Relaxed crystal structures

Li2MnO3 (C2/m), relaxed in r2SCAN+U+rVV10:
{"group": "C2/m", "cell": {"a": 4.904, "b": 8.482, "c": 4.977, "beta": 109.43}, "sites": [["Li", "2a", 0, 0, 0], ["Li", "2d", 0, 0.5, 0.5], ["Li", "4g", 0, 0.3393, 0], ["Mn", "4h", 0, 0.1672, 0.5], ["O", "4i", 0.2202, 0, 0.7279], ["O", "8j", 0.2463, 0.1781, 0.2751]]}

LiMnO2 (P21/c), relaxed in r2SCAN+U+rVV10:
{"group": "P2_1/c", "cell": {"a": 4.966, "b": 3.046, "c": 4.983, "beta": 106.07}, "sites": [["Mn", "2a", 0, 0, 0], ["Li", "2d", 0.5, 0, 0.5], ["O", "4e", 0.23, 0.0537, 0.7512]]}

LiMnO2 (P21/m), relaxed in r2SCAN+U+rVV10:
{"group": "P2_1/m", "cell": {"a": 5.715, "b": 2.807, "c": 9.493, "beta": 107.01}, "sites": [["Mn", "2e", 0.1895, 0.25, 0.1256], ["Mn", "2e", 0.5762, 0.75, 0.3756], ["Li", "2e", 0.688, 0.25, 0.1232], ["Li", "2e", 0.055, 0.75, 0.3731], ["O", "2e", 0.9607, 0.75, 0.1285], ["O", "2e", 0.4178, 0.75, 0.1216], ["O", "2e", 0.3396, 0.25, 0.3751], ["O", "2e", 0.8002, 0.25, 0.3751]]}

LiMnO2 (I41/amd), relaxed in r2SCAN+U+rVV10:
{"group": "I4_1/amd", "origin": 2, "cell": {"a": 4.141, "c": 8.171}, "sites": [["Li", "4a", 0, 0.75, 0.125], ["Mn", "4b", 0, 0.25, 0.375], ["O", "8e", 0, 0.25, 0.139]]}

LiMnO2 (Cm), relaxed in r2SCAN+U+rVV10:
{"group": "Cm", "cell": {"a": 5.452, "b": 2.797, "c": 24.461, "beta": 97.27}, "sites": [["Mn", "2a", 0, 0, 0], ["O", "2a", 0.4056, 0, 0.0471], ["Li", "2a", 0.765, 0, 0.0975], ["O", "2a", 0.1537, 0, 0.1526], ["Mn", "2a", 0.5471, 0, 0.1978], ["O", "2a", 0.9508, 0, 0.2448], ["Li", "2a", 0.3111, 0, 0.2953], ["O", "2a", 0.7003, 0, 0.3504], ["Mn", "2a", 0.0927, 0, 0.3955], ["O", "2a", 0.4989, 0, 0.4428], ["Li", "2a", 0.8309, 0, 0.4934], ["O", "2a", 0.3512, 0, 0.5539], ["Mn", "2a", 0.0145, 0, 0.5989], ["O", "2a", 0.6624, 0, 0.6459], ["Li", "2a", 0.3604, 0, 0.6964], ["O", "2a", 0.0323, 0, 0.7516], ["Mn", "2a", 0.6912, 0, 0.7966], ["O", "2a", 0.3386, 0, 0.8439], ["Li", "2a", 0.0642, 0, 0.8945], ["O", "2a", 0.6122, 0, 0.955]]}

LiMnO2 (P21/c), relaxed in r2SCAN:
{"group": "P2_1/c", "cell": {"a": 5.02, "b": 5.887, "c": 5.035, "beta": 108.34}, "sites": [["Mn", "4e", 0.2434, 0.1248, 0.0007], ["Li", "4e", 0.743, 0.1243, 0.4942], ["O", "4e", 0.0037, 0.8917, 0.7762], ["O", "4e", 0.4668, 0.3564, 0.2503]]}

LiMnO2 (Cm), relaxed in r2SCAN:
{"group": "Cm", "cell": {"a": 5.494, "b": 2.783, "c": 24.543, "beta": 97.07}, "sites": [["Mn", "2a", 0, 0, 0], ["O", "2a", 0.4097, 0, 0.0471], ["Li", "2a", 0.7661, 0, 0.0972], ["O", "2a", 0.1669, 0, 0.1533], ["Mn", "2a", 0.5598, 0, 0.198], ["O", "2a", 0.9678, 0, 0.245], ["Li", "2a", 0.325, 0, 0.2951], ["O", "2a", 0.7263, 0, 0.3513], ["Mn", "2a", 0.1181, 0, 0.3959], ["O", "2a", 0.5289, 0, 0.4432], ["Li", "2a", 0.8606, 0, 0.4934], ["O", "2a", 0.3825, 0, 0.5544], ["Mn", "2a", 0.0433, 0, 0.5989], ["O", "2a", 0.6852, 0, 0.6461], ["Li", "2a", 0.3848, 0, 0.6961], ["O", "2a", 0.0451, 0, 0.7523], ["Mn", "2a", 0.7023, 0, 0.7969], ["O", "2a", 0.3436, 0, 0.8442], ["Li", "2a", 0.067, 0, 0.8945], ["O", "2a", 0.6118, 0, 0.9555]]}
